Relaxed point defects in MgTe (P63/mmc)

Each is one defect in a periodic cell, named by the atoms that it adds and removes. Nearby atoms may have rearranged, and its site needn't be the most stable one. Unless it was free, the lattice is the bulk crystal's, which may come from another functional.

In in place of one Mg atom (InMg47Te48, charge +1), relaxed in r2SCAN+rVV10:
96
Lattice="0 0 13.6785 12.5724 7.2587 0 0 14.5174 0" pbc="T T T"
In 0.002 0 0
Mg 6.286 3.628 0
Mg 2.116 3.669 0
Mg 0 7.258 0
Mg 4.192 7.258 -0.001
Mg 6.287 10.887 0
Mg 10.452 10.927 0.002
Mg 4.238 14.519 0.001
Mg 8.382 14.515 0.001
Mg 10.456 18.105 0.001
Te 4.19 2.419 1.705
Te 2.096 6.047 1.715
Te 6.278 6.05 1.716
Te 10.467 6.043 1.705
Te 4.191 9.67 1.715
Te 8.378 9.675 1.707
Te 12.571 9.688 1.709
Te 2.102 13.298 1.708
Te 6.286 13.309 1.715
Te 10.47 13.31 1.715
Te 8.378 16.927 1.716
Te 12.57 16.934 1.706
Mg 2.132 3.638 3.437
Mg -0.001 7.25 3.425
Mg 4.192 7.258 3.431
Mg 8.355 7.282 3.437
Mg 2.09 10.849 3.436
Mg 6.28 10.89 3.425
Mg 10.439 10.897 3.436
Mg 4.217 14.546 3.436
Mg 8.382 14.515 3.429
Mg 6.294 18.149 3.424
Mg 10.488 18.108 3.437
Mg 0 14.514 3.485
Te 2.104 1.214 5.13
Te 0.004 4.822 5.112
Te 4.204 4.836 5.137
Te 2.092 8.461 5.136
Te 6.29 8.475 5.14
Te 10.472 8.473 5.129
Te 0.007 12.087 5.13
Te 4.181 12.108 5.111
Te 8.375 12.094 5.136
Te 6.292 15.736 5.136
Te 10.487 15.722 5.14
Te 8.401 19.364 5.113
Mg 2.096 3.628 6.839
Mg 0.001 7.257 6.839
Mg 4.192 7.258 6.838
Mg 8.384 7.254 6.84
Mg 2.1 10.884 6.839
Mg 6.287 10.886 6.84
Mg 10.474 10.889 6.84
Mg 0.001 14.516 6.839
Mg 4.191 14.519 6.839
Mg 8.382 14.515 6.841
Mg 6.287 18.145 6.839
Mg 10.477 18.145 6.841
Te 6.283 6.036 8.541
Te 2.087 6.051 8.539
Te 4.198 9.679 8.543
Te 12.566 9.686 8.549
Te 2.102 13.299 8.55
Te 6.285 13.297 8.54
Te 10.482 13.311 8.543
Te 8.37 16.936 8.543
Te 10.471 20.559 8.55
Te 4.173 2.409 8.566
Te 8.394 9.664 8.568
Te 12.57 16.951 8.566
Mg 2.084 3.666 10.241
Mg 8.357 7.227 10.242
Mg 4.192 7.258 10.249
Mg 2.133 10.875 10.244
Mg 10.484 10.924 10.243
Mg 0.003 14.517 10.194
Mg 4.219 14.491 10.241
Mg 8.383 14.515 10.248
Mg 10.443 18.135 10.242
Mg 6.279 3.625 10.254
Mg 0.001 7.265 10.254
Mg 6.294 10.882 10.254
Te 0.003 4.841 11.973
Te 4.194 4.846 11.962
Te 2.104 8.462 11.964
Te 6.288 8.466 11.964
Te 10.472 8.475 11.972
Te 0.004 12.087 11.971
Te 4.196 12.098 11.971
Te 8.383 12.102 11.964
Te 2.108 15.731 11.973
Te 6.296 15.724 11.962
Te 10.476 15.726 11.964
Te 8.383 19.355 11.973
Mg 8.337 7.256 13.677
Mg 2.122 10.846 13.677

In in place of one Mg atom (InMg47Te48, charge -1), relaxed in r2SCAN+rVV10:
96
Lattice="0 0 13.6785 12.5724 7.2587 0 0 14.5174 0" pbc="T T T"
In 0.001 0 0
Mg 2.083 3.608 0.002
Mg 6.286 3.629 0
Mg 0 7.258 0.001
Mg 4.192 7.256 0
Mg 8.406 7.257 0.001
Mg 2.085 10.908 0.002
Mg 6.286 10.888 0
Mg 4.168 14.519 -0.001
Mg 8.381 14.519 0
Te 4.189 2.418 1.722
Te 6.279 6.047 1.699
Te 2.098 6.051 1.705
Te 0.001 9.678 1.717
Te 4.194 9.672 1.698
Te 8.381 9.679 1.718
Te 6.29 13.311 1.703
Te 10.473 13.312 1.698
Te 8.376 16.932 1.698
Te 10.393 5.999 1.825
Te 12.571 9.774 1.823
Te 2.179 13.263 1.823
Mg 0 -0.001 3.391
Mg 6.293 3.632 3.413
Mg 2.107 3.659 3.448
Mg 0.001 7.254 3.412
Mg 4.194 7.258 3.406
Mg 8.349 7.253 3.444
Mg 2.119 10.865 3.445
Mg 6.285 10.891 3.412
Mg 10.466 10.92 3.444
Mg 4.224 14.513 3.447
Mg 8.384 14.52 3.405
Mg 10.456 18.12 3.443
Te 2.104 1.213 5.139
Te 4.198 4.845 5.128
Te 2.106 8.46 5.12
Te 6.277 8.468 5.12
Te 10.473 8.472 5.136
Te 0.001 12.089 5.136
Te 8.38 12.11 5.12
Te 6.297 15.728 5.129
Te 10.473 15.719 5.12
Te 8.356 4.824 5.169
Te 0.001 4.874 5.173
Te 4.225 12.08 5.173
Mg 0 0 6.839
Mg 2.095 3.629 6.842
Mg 6.286 3.629 6.839
Mg 0 7.258 6.84
Mg 4.19 7.259 6.839
Mg 8.382 7.26 6.837
Mg 2.096 10.888 6.84
Mg 6.286 10.888 6.84
Mg 10.477 10.886 6.84
Mg 4.191 14.516 6.843
Mg 8.383 14.516 6.84
Mg 10.477 18.146 6.837
Te 4.217 2.434 8.51
Te 10.469 6.044 8.539
Te -0.001 9.643 8.506
Te 8.348 9.695 8.507
Te 12.571 9.686 8.543
Te 2.1 13.303 8.543
Te 6.277 6.047 8.55
Te 2.099 6.056 8.559
Te 4.193 9.665 8.559
Te 6.296 13.308 8.558
Te 10.467 13.314 8.56
Te 8.374 16.93 8.551
Mg 2.116 3.655 10.236
Mg 8.349 7.262 10.231
Mg 2.106 10.855 10.235
Mg 10.453 10.91 10.235
Mg 4.223 14.522 10.235
Mg 10.465 18.116 10.231
Mg 0.001 0 10.287
Mg 6.28 3.626 10.266
Mg -0.001 7.262 10.267
Mg 4.19 7.255 10.274
Mg 6.288 10.884 10.267
Mg 8.379 14.517 10.273
Te 2.181 1.259 11.854
Te 10.395 8.512 11.856
Te 0.001 12.002 11.855
Te 4.196 4.842 11.981
Te 8.384 4.84 11.957
Te 2.099 8.462 11.981
Te 6.283 8.464 11.976
Te 4.191 12.096 11.961
Te 8.378 12.103 11.981
Te 12.571 12.097 11.963
Te 6.293 15.729 11.98
Te 10.474 15.724 11.975
Mg 10.487 10.867 13.677
Mg 10.489 18.167 13.677
